Relaxed structures from a DFT study of Al substituting for Si at the (011) twin boundary in C54 TiSi2

They can include metastable forms and reference structures, such as a clean host or a free molecule. Learned potentials proposed many of the starting structures, and made any amorphous part.

A periodic cell (1 Al, 63 Si and 32 Ti atoms), relaxed in r2SCAN:
96
Lattice="9.5577 0 0 4.7789 8.228 8.5215 4.7789 -8.228 8.5215" pbc="T T T"
Ti 2.383 0 0
Si 3.576 -0.719 2.134
Si 8.358 -0.716 2.122
Si 5.968 0.723 2.129
Si 10.746 0.726 2.127
Ti 3.579 2.058 2.133
Si 9.549 -2.765 4.238
Si 7.163 -1.335 4.248
Si 4.781 -2.783 4.251
Si 11.927 -1.377 4.276
Ti 4.774 0 4.261
Ti 9.552 0.007 4.257
Si 7.167 1.338 4.259
Si 11.942 1.331 4.258
Si 4.774 2.778 4.265
Si 9.552 2.78 4.257
Ti 7.169 4.118 4.265
Ti 11.943 4.115 4.265
Ti 5.972 -6.168 6.388
Si 8.397 -4.811 6.4
Si 13.107 -4.811 6.378
Si 5.971 -3.393 6.39
Al 10.75 -3.417 6.39
Ti 3.614 -2.038 6.394
Ti 8.33 -2.038 6.382
Si 5.973 -0.721 6.389
Si 10.752 -0.704 6.389
Si 8.363 0.726 6.39
Si 13.137 0.726 6.389
Ti 5.972 2.055 6.388
Ti 10.751 2.055 6.388
Si 3.583 3.393 6.39
Si 8.363 3.392 6.388
Si 5.971 4.834 6.39
Si 10.75 4.834 6.39
Ti 3.582 6.166 6.388
Ti 8.361 6.167 6.388
Ti 11.941 -8.219 8.516
Si 9.548 -6.898 8.527
Si 14.331 -6.891 8.515
Si 7.167 -5.45 8.519
Si 11.922 -5.428 8.504
Ti 14.335 -4.117 8.521
Si 7.164 -2.783 8.526
Si 11.954 -2.765 8.54
Si 9.572 -1.377 8.503
Si 14.336 -1.336 8.532
Ti 7.171 0 8.52
Ti 11.95 0.007 8.524
Si 4.779 1.338 8.519
Si 9.561 1.331 8.519
Si 7.167 2.778 8.515
Si 11.947 2.78 8.522
Ti 4.775 4.118 8.516
Ti 9.559 4.115 8.516
Si 7.168 5.448 8.513
Si 11.945 5.451 8.516
Si 9.55 6.892 8.519
Si 14.331 6.898 8.516
Ti 9.532 -4.126 8.58
Ti 13.135 -6.168 10.643
Si 8.37 -0.719 10.644
Ti 8.364 2.058 10.643
Si 5.969 3.396 10.634
Si 10.754 3.393 10.648
Si 8.368 4.841 10.632
Ti 5.972 6.174 10.636
Ti 10.75 6.171 10.642
Si 10.755 -4.832 10.666
Si 15.529 -4.836 10.652
Si 8.353 -3.386 10.669
Si 13.138 -3.389 10.651
Ti 10.75 -2.055 10.661
Ti 15.53 -2.057 10.656
Si 13.146 -0.717 10.656
Si 5.974 0.723 10.651
Si 10.754 0.726 10.653
Ti 13.145 2.059 10.655
Si 13.141 4.839 10.651
Ti 7.191 4.101 12.723
Si 9.556 -2.78 12.786
Si 14.337 -2.777 12.783
Si 7.17 -1.336 12.782
Si 11.947 -1.331 12.785
Ti 9.561 0.001 12.781
Ti 14.339 0.009 12.787
Si 7.176 1.33 12.772
Si 11.95 1.337 12.784
Si 9.554 2.778 12.782
Si 14.356 2.801 12.797
Ti 11.946 4.111 12.782
Si 10.752 -0.72 14.91
Si 15.531 -0.739 14.91
Si 8.364 0.721 14.907
Si 13.136 0.721 14.915
Ti 15.53 1.996 14.909

A periodic cell (1 Al, 127 Si and 64 Ti atoms), relaxed in r2SCAN with the first 40 atoms held:
192
Lattice="9.5577 5.9227 0 -9.5577 5.9227 0 0 0 23.9105" pbc="T T T"
Ti -0.637 1.711 0
Ti -4.143 4.672 0
Ti 0.637 4.673 0
Ti 5.416 4.672 0
Ti -5.416 7.634 0
Ti -0.637 7.634 0
Ti 4.142 7.634 0
Ti 0.637 10.595 0
Si -3 2.649 1.154
Si 1.779 2.649 1.154
Si -6.558 5.611 1.154
Si -1.779 5.611 1.154
Si 3 5.611 1.154
Si 7.779 5.611 1.154
Si -3 8.572 1.154
Si 1.779 8.572 1.154
Si 0.604 0.649 1.992
Si -5.383 3.61 1.992
Si -0.604 3.61 1.992
Si 4.175 3.611 1.992
Si -4.175 6.572 1.992
Si 0.604 6.572 1.992
Si 5.383 6.572 1.992
Si -0.604 9.533 1.992
Si 0.604 0.649 21.918
Si -5.383 3.61 21.918
Si -0.604 3.61 21.918
Si 4.175 3.611 21.918
Si -4.175 6.572 21.918
Si 0.604 6.572 21.918
Si 5.383 6.572 21.918
Si -0.604 9.533 21.918
Si -3 2.649 22.756
Si 1.779 2.649 22.756
Si -6.558 5.611 22.756
Si -1.779 5.611 22.756
Si 3 5.611 22.756
Si 7.779 5.611 22.756
Si -3 8.572 22.756
Si 1.779 8.572 22.756
Ti -1.778 1.574 3.025
Ti -3.001 4.535 3.025
Ti 1.778 4.535 3.025
Ti 6.558 4.534 3.027
Ti -6.557 7.496 3.026
Ti -1.779 7.497 3.027
Ti 3 7.497 3.026
Ti 1.779 10.456 3.026
Si 0.59 2.507 3.976
Si -5.368 5.465 3.975
Si -0.591 5.469 3.977
Si 4.188 5.468 3.974
Si -4.189 8.427 3.979
Si 0.588 8.427 3.98
Si 5.368 8.429 3.976
Si -0.592 11.386 3.977
Si -1.79 3.519 5.018
Si 2.99 3.52 5.017
Si -7.772 6.478 5.019
Si -2.991 6.481 5.022
Si 1.789 6.479 5.022
Si 6.567 6.483 5.017
Si -1.793 9.435 5.026
Si 2.99 9.441 5.021
Ti -0.596 1.48 5.969
Ti -4.184 4.44 5.976
Ti 0.595 4.441 5.973
Ti 5.375 4.443 5.967
Ti -5.379 7.395 5.969
Ti -0.597 7.4 5.982
Ti 4.181 7.4 5.971
Ti 0.597 10.359 5.973
Si -2.991 2.401 6.927
Si 1.786 2.404 6.922
Si -6.569 5.356 6.928
Si -1.789 5.358 6.931
Si 2.992 5.356 6.934
Si 7.775 5.366 6.916
Si 1.789 8.318 6.934
Si -3.007 8.336 6.973
Si 0.587 0.451 7.974
Si -5.37 3.408 7.973
Si -0.587 3.409 7.973
Si 4.184 3.412 7.957
Si -4.193 6.359 7.966
Si 0.595 6.368 7.981
Si 5.364 6.378 7.962
Si -0.589 9.339 7.976
Ti -1.778 1.379 8.921
Ti -2.997 4.332 8.924
Ti 1.779 4.336 8.936
Ti 6.58 4.391 8.902
Ti -6.594 7.29 8.905
Ti -1.751 7.282 8.921
Ti 3.002 7.299 8.93
Ti 1.781 10.265 8.929
Al -4.189 8.223 9.942
Si 0.607 2.297 9.966
Si 4.195 5.242 9.957
Si -5.366 5.296 9.973
Si -0.6 5.252 9.971
Si 0.6 8.226 9.964
Si 5.378 8.226 9.96
Si -0.61 11.177 9.963
Si 3.037 3.24 10.801
Si -1.78 3.258 10.805
Si -7.78 6.22 10.81
Si -2.982 6.199 10.816
Si 1.782 6.224 10.806
Si 6.562 6.239 10.808
Si -1.83 9.174 10.791
Si 3.008 9.195 10.8
Ti -0.636 1.238 11.962
Ti -4.145 4.192 11.965
Ti 0.639 4.196 11.959
Ti 5.417 4.239 11.991
Ti -5.447 7.123 12.015
Ti -0.631 7.162 11.961
Ti 4.142 7.158 11.96
Ti 0.631 10.117 11.959
Si -1.78 3.264 13.115
Si 3.002 3.269 13.12
Si -7.789 6.218 13.119
Si -3.007 6.216 13.12
Si 1.777 6.224 13.114
Si 6.563 6.236 13.119
Si -1.781 9.187 13.106
Si 2.992 9.183 13.111
Si -4.173 8.23 13.949
Si 0.601 2.3 13.957
Si -5.384 5.247 13.969
Si -0.605 5.262 13.951
Si 4.166 5.271 13.962
Si 0.6 8.222 13.956
Si 5.376 8.225 13.959
Si -0.609 11.183 13.953
Ti -1.78 1.381 14.99
Ti -3.002 4.334 14.994
Ti 1.775 4.338 14.991
Ti 6.556 4.339 14.987
Ti -6.558 7.299 14.985
Ti -1.781 7.302 14.984
Ti 2.996 7.302 14.99
Ti 1.775 10.257 14.991
Si 0.587 0.443 15.938
Si -5.371 3.404 15.945
Si -0.592 3.408 15.941
Si 4.188 3.403 15.942
Si -4.188 6.366 15.943
Si 0.586 6.369 15.94
Si 5.367 6.369 15.942
Si -0.592 9.329 15.94
Si -2.994 2.395 16.984
Si 1.787 2.393 16.981
Si -6.568 5.355 16.984
Si -1.789 5.355 16.984
Si 2.99 5.355 16.984
Si 7.768 5.354 16.984
Si -2.992 8.318 16.981
Si 1.785 8.317 16.985
Ti -0.597 1.472 17.939
Ti -4.184 4.438 17.937
Ti 0.595 4.438 17.935
Ti 5.374 4.438 17.936
Ti -5.375 7.394 17.94
Ti -0.597 7.395 17.94
Ti 4.182 7.394 17.941
Ti 0.594 10.361 17.935
Si -1.787 3.516 18.891
Si 2.991 3.515 18.891
Si -7.77 6.479 18.889
Si -2.991 6.479 18.89
Si 1.787 6.478 18.89
Si 6.566 6.479 18.89
Si -1.788 9.439 18.89
Si 2.991 9.438 18.892
Si 0.59 2.505 19.933
Si -5.369 5.466 19.934
Si -0.59 5.465 19.933
Si 4.189 5.465 19.934
Si -4.189 8.428 19.933
Si 0.59 8.428 19.933
Si 5.369 8.428 19.933
Si -0.59 11.388 19.934
Ti -1.778 1.574 20.883
Ti -3.001 4.533 20.886
Ti 1.778 4.532 20.886
Ti 6.557 4.533 20.886
Ti -6.557 7.497 20.883
Ti -1.778 7.496 20.883
Ti 3.001 7.496 20.883
Ti 1.778 10.455 20.886

A periodic cell (1 Al, 127 Si and 64 Ti atoms), relaxed in r2SCAN with the first 40 atoms held:
192
Lattice="9.5577 5.9227 0 -9.5577 5.9227 0 0 0 23.9105" pbc="T T T"
Ti -0.637 1.711 0
Ti -4.143 4.672 0
Ti 0.637 4.673 0
Ti 5.416 4.672 0
Ti -5.416 7.634 0
Ti -0.637 7.634 0
Ti 4.142 7.634 0
Ti 0.637 10.595 0
Si -3 2.649 1.154
Si 1.779 2.649 1.154
Si -6.558 5.611 1.154
Si -1.779 5.611 1.154
Si 3 5.611 1.154
Si 7.779 5.611 1.154
Si -3 8.572 1.154
Si 1.779 8.572 1.154
Si 0.604 0.649 1.992
Si -5.383 3.61 1.992
Si -0.604 3.61 1.992
Si 4.175 3.611 1.992
Si -4.175 6.572 1.992
Si 0.604 6.572 1.992
Si 5.383 6.572 1.992
Si -0.604 9.533 1.992
Si 0.604 0.649 21.918
Si -5.383 3.61 21.918
Si -0.604 3.61 21.918
Si 4.175 3.611 21.918
Si -4.175 6.572 21.918
Si 0.604 6.572 21.918
Si 5.383 6.572 21.918
Si -0.604 9.533 21.918
Si -3 2.649 22.756
Si 1.779 2.649 22.756
Si -6.558 5.611 22.756
Si -1.779 5.611 22.756
Si 3 5.611 22.756
Si 7.779 5.611 22.756
Si -3 8.572 22.756
Si 1.779 8.572 22.756
Ti -1.779 1.573 3.024
Ti -3.002 4.534 3.023
Ti 1.778 4.535 3.026
Ti 6.557 4.535 3.026
Ti -6.559 7.497 3.027
Ti -1.78 7.497 3.026
Ti 2.998 7.497 3.027
Ti 1.777 10.456 3.025
Si 0.59 2.504 3.976
Si -5.371 5.465 3.973
Si -0.592 5.467 3.975
Si 4.187 5.467 3.974
Si -4.191 8.43 3.978
Si 0.585 8.429 3.981
Si 5.367 8.43 3.976
Si -0.589 11.39 3.978
Si -1.79 3.516 5.013
Si 2.988 3.518 5.023
Si -7.774 6.476 5.022
Si -2.995 6.476 5.016
Si 1.784 6.481 5.023
Si 6.566 6.483 5.016
Si -1.789 9.443 5.021
Si 2.985 9.443 5.022
Ti -0.595 1.479 5.971
Ti -4.188 4.439 5.97
Ti 0.595 4.437 5.971
Ti 5.371 4.446 5.975
Ti -5.381 7.396 5.969
Ti -0.601 7.4 5.98
Ti 4.177 7.405 5.97
Ti 0.589 10.36 5.984
Si -2.992 2.405 6.922
Si 1.786 2.396 6.929
Si -1.793 5.345 6.913
Si -6.571 5.356 6.932
Si 2.987 5.363 6.927
Si 7.771 5.373 6.922
Si -3.003 8.32 6.913
Si 1.785 8.32 6.931
Si 0.584 0.448 7.978
Si -5.367 3.412 7.977
Si -0.587 3.413 7.969
Si 4.183 3.411 7.969
Si -4.199 6.372 7.97
Si 0.595 6.369 7.972
Si 5.361 6.393 7.965
Si -0.619 9.337 8.009
Ti -1.785 1.397 8.919
Ti -2.999 4.349 8.928
Ti 1.781 4.339 8.924
Ti 6.527 4.371 8.868
Ti -1.782 7.248 8.862
Ti -6.558 7.307 8.928
Ti 2.993 7.308 8.928
Ti 1.778 10.257 8.926
Si -0.596 11.217 9.944
Si 0.603 2.309 9.962
Si -5.38 5.266 9.961
Si -0.594 5.255 9.962
Si 4.176 5.269 9.95
Si -4.152 8.247 9.956
Si 0.574 8.212 9.971
Si 5.391 8.217 9.966
Si -1.779 3.268 10.806
Si 3.005 3.273 10.803
Si -7.781 6.228 10.797
Si 1.779 6.224 10.806
Si 6.591 6.18 10.793
Si -2.973 6.258 10.806
Al -1.786 9.158 10.756
Si 3 9.19 10.804
Ti -0.636 1.241 11.96
Ti -4.137 4.209 11.954
Ti 0.637 4.2 11.963
Ti 5.384 4.215 11.977
Ti -0.617 7.121 12.001
Ti -5.408 7.168 11.953
Ti 4.144 7.155 11.959
Ti 0.654 10.131 11.968
Si -1.779 3.264 13.113
Si 3 3.267 13.114
Si -7.775 6.228 13.111
Si -2.995 6.234 13.117
Si 1.783 6.223 13.119
Si 6.563 6.221 13.107
Si -1.773 9.163 13.139
Si 3.007 9.188 13.113
Si -5.379 5.266 13.949
Si 5.387 8.224 13.95
Si 0.603 2.3 13.957
Si -0.599 5.253 13.967
Si 4.169 5.267 13.962
Si -4.174 8.226 13.959
Si 0.607 8.224 13.967
Si -0.609 11.181 13.951
Ti -1.779 1.379 14.985
Ti -2.998 4.338 14.99
Ti 1.78 4.333 14.995
Ti 6.557 4.34 14.992
Ti -6.558 7.301 14.987
Ti -1.774 7.292 15.003
Ti 3.003 7.305 14.99
Ti 1.782 10.262 14.988
Si 0.588 0.444 15.938
Si -5.364 3.409 15.94
Si -0.589 3.403 15.945
Si 4.189 3.403 15.944
Si -4.19 6.368 15.942
Si 0.596 6.366 15.945
Si 5.37 6.373 15.94
Si -0.587 9.328 15.945
Si -2.989 2.396 16.983
Si 1.788 2.393 16.985
Si -6.566 5.354 16.985
Si -1.786 5.353 16.986
Si 2.993 5.356 16.986
Si 7.772 5.356 16.984
Si -2.993 8.319 16.984
Si 1.79 8.32 16.984
Ti -0.594 1.471 17.94
Ti -4.181 4.439 17.936
Ti 0.598 4.437 17.938
Ti 5.376 4.44 17.936
Ti -5.374 7.395 17.941
Ti -0.595 7.394 17.941
Ti 4.185 7.396 17.939
Ti 0.597 10.362 17.938
Si -1.785 3.514 18.893
Si 2.993 3.515 18.892
Si -7.769 6.479 18.89
Si -2.99 6.479 18.891
Si 1.79 6.479 18.89
Si 6.569 6.48 18.89
Si -1.785 9.439 18.892
Si 2.993 9.439 18.892
Si 0.591 2.504 19.934
Si -5.367 5.466 19.934
Si -0.589 5.465 19.934
Si 4.19 5.466 19.933
Si -4.188 8.428 19.933
Si 0.591 8.428 19.933
Si 5.37 8.427 19.934
Si -0.589 11.389 19.934
Ti -1.777 1.574 20.884
Ti -3 4.532 20.886
Ti 1.779 4.533 20.886
Ti 6.558 4.533 20.886
Ti -6.556 7.496 20.884
Ti -1.778 7.496 20.884
Ti 3.002 7.496 20.884
Ti 1.779 10.455 20.886

A slab (1 Al, 127 Si and 64 Ti atoms), relaxed in r2SCAN with the first 40 atoms held:
192
Lattice="9.5577 5.9227 0 -9.5577 5.9227 0 0 0 36.36" pbc="T T F"
Si 0.636 0.672 14.702
Si -5.349 3.63 14.705
Si -0.57 3.63 14.705
Si 4.209 3.63 14.705
Si -4.143 6.595 14.702
Si 0.636 6.595 14.702
Si 5.415 6.595 14.702
Si -0.57 9.553 14.705
Si -2.964 2.669 15.547
Si 1.815 2.669 15.547
Si -6.527 5.633 15.548
Si -1.748 5.633 15.548
Si 3.031 5.633 15.548
Si 7.81 5.633 15.548
Si -2.964 8.592 15.547
Si 1.815 8.592 15.547
Ti -0.604 1.732 16.701
Ti -4.108 4.691 16.7
Ti 0.671 4.692 16.7
Ti 5.45 4.691 16.7
Ti -5.383 7.656 16.701
Ti -0.604 7.655 16.701
Ti 4.175 7.655 16.701
Ti 0.671 10.614 16.7
Si -2.963 2.673 17.856
Si 1.816 2.673 17.856
Si -6.526 5.635 17.856
Si -1.747 5.635 17.856
Si 3.032 5.635 17.856
Si 7.811 5.635 17.856
Si -2.963 8.596 17.856
Si 1.816 8.596 17.856
Si 0.637 0.671 18.694
Si -5.348 3.632 18.695
Si -0.569 3.632 18.695
Si 4.21 3.632 18.695
Si -4.142 6.594 18.694
Si 0.637 6.594 18.694
Si 5.416 6.594 18.694
Si -0.569 9.555 18.695
Si 4.46 3.074 6.483
Si -0.294 3.158 6.503
Si -0.22 9.026 6.521
Al -5.428 4.694 6.653
Si -0.594 5.433 6.842
Si 5.262 8.321 6.791
Si 4.075 5.32 6.935
Si -0.732 11.277 6.944
Ti -2.823 4.282 7.738
Ti 1.804 4.282 7.729
Ti 6.549 4.29 7.747
Ti 3.006 7.423 7.746
Ti -1.855 1.486 7.751
Ti -6.468 7.186 7.801
Ti -1.781 7.33 7.809
Ti 1.704 10.264 7.839
Si 5.422 6.404 8.645
Si 0.631 0.471 8.732
Si -4.113 6.29 8.7
Si 0.663 6.345 8.739
Si -5.323 3.401 8.818
Si -0.533 3.391 8.84
Si 4.195 3.368 8.807
Si -0.624 9.328 8.838
Si 1.828 2.429 9.682
Si -1.713 5.373 9.746
Si 3.046 5.376 9.694
Si 7.793 5.392 9.702
Si -2.993 8.337 9.729
Si 1.796 8.356 9.741
Si -2.951 2.446 9.78
Si -6.526 5.349 9.76
Ti -0.567 1.483 10.723
Ti -4.131 4.468 10.749
Ti 0.66 4.465 10.727
Ti 5.41 4.472 10.712
Ti -5.342 7.388 10.689
Ti -0.563 7.407 10.718
Ti 4.213 7.41 10.698
Ti 0.627 10.405 10.719
Si -1.747 3.53 11.696
Si 3.024 3.522 11.67
Si -7.729 6.503 11.677
Si -2.942 6.504 11.669
Si 1.833 6.511 11.664
Si 6.598 6.5 11.677
Si 3.024 9.445 11.691
Si -1.767 9.453 11.675
Si 0.628 2.518 12.722
Si -5.337 5.484 12.723
Si -0.549 5.484 12.724
Si 4.223 5.475 12.72
Si -4.162 8.441 12.712
Si 0.624 8.442 12.721
Si 5.4 8.441 12.717
Si -0.559 11.401 12.725
Ti -1.747 1.593 13.672
Ti -2.966 4.555 13.673
Ti 1.817 4.553 13.669
Ti 6.59 4.552 13.671
Ti -6.528 7.517 13.672
Ti -1.747 7.519 13.668
Ti 3.032 7.508 13.675
Ti 1.814 10.476 13.673
Ti -1.744 1.596 19.73
Ti -2.966 4.557 19.727
Ti 1.813 4.557 19.727
Ti 6.591 4.556 19.727
Ti -6.523 7.518 19.729
Ti -1.744 7.518 19.729
Ti 3.034 7.518 19.729
Ti 1.813 10.479 19.727
Si 0.624 2.529 20.683
Si -5.334 5.488 20.682
Si -0.555 5.487 20.682
Si 4.223 5.487 20.681
Si -4.155 8.452 20.684
Si 0.624 8.452 20.683
Si 5.402 8.452 20.683
Si -0.555 11.411 20.682
Si -1.756 3.541 21.724
Si 3.023 3.54 21.724
Si -7.737 6.497 21.721
Si -2.958 6.497 21.721
Si 1.821 6.497 21.721
Si 6.6 6.497 21.721
Si -1.756 9.463 21.725
Si 3.023 9.463 21.725
Ti -0.562 1.498 22.678
Ti -4.153 4.46 22.681
Ti 0.626 4.46 22.681
Ti 5.405 4.46 22.681
Ti -5.341 7.42 22.679
Ti -0.562 7.42 22.678
Ti 4.217 7.42 22.678
Ti 0.626 10.383 22.681
Si -2.954 2.422 23.635
Si 1.825 2.422 23.635
Si -6.539 5.382 23.639
Si -1.76 5.382 23.64
Si 3.019 5.382 23.639
Si 7.798 5.382 23.639
Si -2.954 8.345 23.635
Si 1.825 8.345 23.634
Si 0.633 0.456 24.668
Si -5.336 3.437 24.684
Si -0.557 3.437 24.684
Si 4.222 3.437 24.684
Si -4.145 6.379 24.668
Si 0.633 6.379 24.668
Si 5.412 6.379 24.667
Si -0.557 9.36 24.684
Ti -1.743 1.409 25.631
Ti -6.522 7.332 25.631
Ti -1.743 7.332 25.631
Ti 3.036 7.332 25.631
Ti -2.955 4.339 25.655
Ti 1.823 4.339 25.654
Ti 6.602 4.339 25.654
Ti 1.823 10.262 25.654
Si 0.665 2.294 26.633
Si -5.355 5.304 26.633
Si -0.576 5.304 26.633
Si 4.203 5.304 26.633
Si -4.114 8.217 26.633
Si 0.665 8.217 26.633
Si 5.444 8.217 26.633
Si -0.576 11.227 26.632
Si -7.723 6.259 27.54
Si -2.944 6.259 27.54
Si 1.835 6.259 27.54
Si 6.613 6.259 27.54
Si -1.721 3.275 27.624
Si 3.057 3.275 27.624
Si -1.721 9.198 27.624
Si 3.058 9.198 27.624
Ti -0.564 1.225 28.611
Ti -4.158 4.274 28.557
Ti 0.621 4.274 28.557
Ti 5.399 4.274 28.557
Ti -5.343 7.148 28.611
Ti -0.564 7.147 28.611
Ti 4.215 7.148 28.611
Ti 0.621 10.197 28.557
Si -3.042 2.277 29.452
Si 1.737 2.277 29.452
Si -3.042 8.2 29.452
Si 1.737 8.2 29.452
Si -7.384 5.939 29.86
Si -2.605 5.939 29.86
Si 2.174 5.939 29.86
Si 6.953 5.938 29.86

A slab (128 Si and 64 Ti atoms), relaxed in r2SCAN with the first 40 atoms held:
192
Lattice="9.5577 5.9227 0 -9.5577 5.9227 0 0 0 36.36" pbc="T T F"
Si 0.636 0.672 14.702
Si -5.349 3.63 14.705
Si -0.57 3.63 14.705
Si 4.209 3.63 14.705
Si -4.143 6.595 14.702
Si 0.636 6.595 14.702
Si 5.415 6.595 14.702
Si -0.57 9.553 14.705
Si -2.964 2.669 15.547
Si 1.815 2.669 15.547
Si -6.527 5.633 15.548
Si -1.748 5.633 15.548
Si 3.031 5.633 15.548
Si 7.81 5.633 15.548
Si -2.964 8.592 15.547
Si 1.815 8.592 15.547
Ti -0.604 1.732 16.701
Ti -4.108 4.691 16.7
Ti 0.671 4.692 16.7
Ti 5.45 4.691 16.7
Ti -5.383 7.656 16.701
Ti -0.604 7.655 16.701
Ti 4.175 7.655 16.701
Ti 0.671 10.614 16.7
Si -2.963 2.673 17.856
Si 1.816 2.673 17.856
Si -6.526 5.635 17.856
Si -1.747 5.635 17.856
Si 3.032 5.635 17.856
Si 7.811 5.635 17.856
Si -2.963 8.596 17.856
Si 1.816 8.596 17.856
Si 0.637 0.671 18.694
Si -5.348 3.632 18.695
Si -0.569 3.632 18.695
Si 4.21 3.632 18.695
Si -4.142 6.594 18.694
Si 0.637 6.594 18.694
Si 5.416 6.594 18.694
Si -0.569 9.555 18.695
Si -0.263 3.135 6.474
Si 4.407 3.149 6.488
Si -0.191 8.966 6.528
Si -5.491 3.837 6.594
Si 5.386 7.789 6.675
Si 4.205 5.439 6.831
Si -0.682 5.387 6.857
Si -0.66 11.236 6.951
Ti -1.83 1.44 7.744
Ti -2.959 4.245 7.706
Ti 1.84 4.324 7.701
Ti 6.566 4.31 7.744
Ti -6.369 7.191 7.833
Ti -1.809 7.337 7.8
Ti 3.033 7.421 7.786
Ti 1.758 10.21 7.821
Si 0.684 0.452 8.706
Si 0.656 6.348 8.71
Si 5.423 6.377 8.725
Si -0.546 3.395 8.796
Si 4.212 3.39 8.823
Si -4.062 6.327 8.775
Si -0.605 9.319 8.831
Si -5.358 3.449 8.892
Si 1.833 2.445 9.651
Si -1.726 5.359 9.704
Si 3.038 5.378 9.706
Si 7.811 5.384 9.71
Si -2.977 8.353 9.739
Si -2.946 2.434 9.769
Si -6.541 5.358 9.789
Si 1.782 8.356 9.754
Ti -0.554 1.484 10.697
Ti 0.649 4.465 10.707
Ti 5.419 4.47 10.73
Ti -5.346 7.411 10.703
Ti -0.561 7.394 10.709
Ti 4.21 7.419 10.71
Ti 0.629 10.409 10.724
Ti -4.118 4.465 10.757
Si -1.742 3.527 11.689
Si 3.013 3.532 11.668
Si -7.737 6.512 11.683
Si -2.934 6.502 11.668
Si 1.828 6.499 11.669
Si 6.609 6.495 11.683
Si 3.013 9.446 11.695
Si -1.753 9.451 11.683
Si 0.618 2.525 12.716
Si -5.341 5.483 12.724
Si -0.548 5.478 12.72
Si 4.222 5.474 12.724
Si -4.157 8.436 12.722
Si 0.624 8.439 12.72
Si 5.405 8.437 12.723
Si -0.56 11.405 12.725
Ti -1.746 1.594 13.676
Ti 6.592 4.549 13.671
Ti -2.965 4.553 13.669
Ti 1.814 4.554 13.672
Ti -6.529 7.518 13.669
Ti -1.745 7.518 13.67
Ti 3.031 7.509 13.673
Ti 1.811 10.478 13.677
Ti -1.744 1.596 19.73
Ti -2.967 4.557 19.727
Ti 1.813 4.557 19.727
Ti 6.591 4.556 19.727
Ti -6.523 7.518 19.729
Ti -1.744 7.518 19.729
Ti 3.034 7.518 19.73
Ti 1.813 10.479 19.727
Si 0.624 2.529 20.683
Si -5.334 5.488 20.682
Si -0.555 5.488 20.682
Si 4.223 5.488 20.681
Si -4.155 8.452 20.684
Si 0.624 8.452 20.683
Si 5.402 8.452 20.683
Si -0.555 11.411 20.681
Si -1.756 3.541 21.724
Si 3.023 3.54 21.724
Si -7.737 6.497 21.721
Si -2.958 6.497 21.721
Si 1.821 6.497 21.721
Si 6.6 6.497 21.721
Si -1.756 9.463 21.724
Si 3.023 9.463 21.725
Ti -0.562 1.498 22.678
Ti -4.153 4.46 22.68
Ti 0.626 4.46 22.681
Ti 5.405 4.46 22.681
Ti -5.341 7.42 22.679
Ti -0.562 7.421 22.678
Ti 4.217 7.42 22.678
Ti 0.626 10.383 22.681
Si -2.954 2.422 23.634
Si 1.825 2.422 23.634
Si -6.539 5.382 23.639
Si -1.76 5.382 23.639
Si 3.019 5.382 23.639
Si 7.798 5.382 23.639
Si -2.954 8.345 23.634
Si 1.825 8.345 23.634
Si 0.633 0.457 24.667
Si -5.336 3.437 24.684
Si -0.557 3.437 24.684
Si 4.222 3.437 24.684
Si -4.145 6.379 24.667
Si 0.633 6.379 24.667
Si 5.412 6.379 24.667
Si -0.557 9.36 24.684
Ti -1.743 1.41 25.63
Ti -6.522 7.332 25.63
Ti -1.743 7.332 25.63
Ti 3.036 7.332 25.63
Ti -2.955 4.34 25.654
Ti 1.823 4.339 25.654
Ti 6.602 4.339 25.654
Ti 1.824 10.262 25.654
Si 0.664 2.294 26.633
Si -5.355 5.305 26.632
Si -0.576 5.305 26.632
Si 4.202 5.305 26.632
Si -4.114 8.217 26.633
Si 0.664 8.217 26.633
Si 5.443 8.217 26.633
Si -0.576 11.227 26.632
Si -7.723 6.259 27.54
Si -2.944 6.259 27.54
Si 1.834 6.259 27.54
Si 6.613 6.259 27.54
Si -1.721 3.275 27.624
Si 3.057 3.275 27.624
Si -1.722 9.198 27.624
Si 3.057 9.198 27.624
Ti -0.564 1.225 28.611
Ti -4.158 4.274 28.557
Ti 0.621 4.274 28.557
Ti 5.399 4.274 28.557
Ti -5.343 7.148 28.611
Ti -0.564 7.148 28.611
Ti 4.215 7.148 28.611
Ti 0.62 10.197 28.557
Si -3.042 2.277 29.451
Si 1.737 2.277 29.451
Si -3.042 8.2 29.452
Si 1.737 8.2 29.451
Si -7.384 5.939 29.86
Si -2.606 5.939 29.86
Si 2.174 5.939 29.86
Si 6.953 5.938 29.86
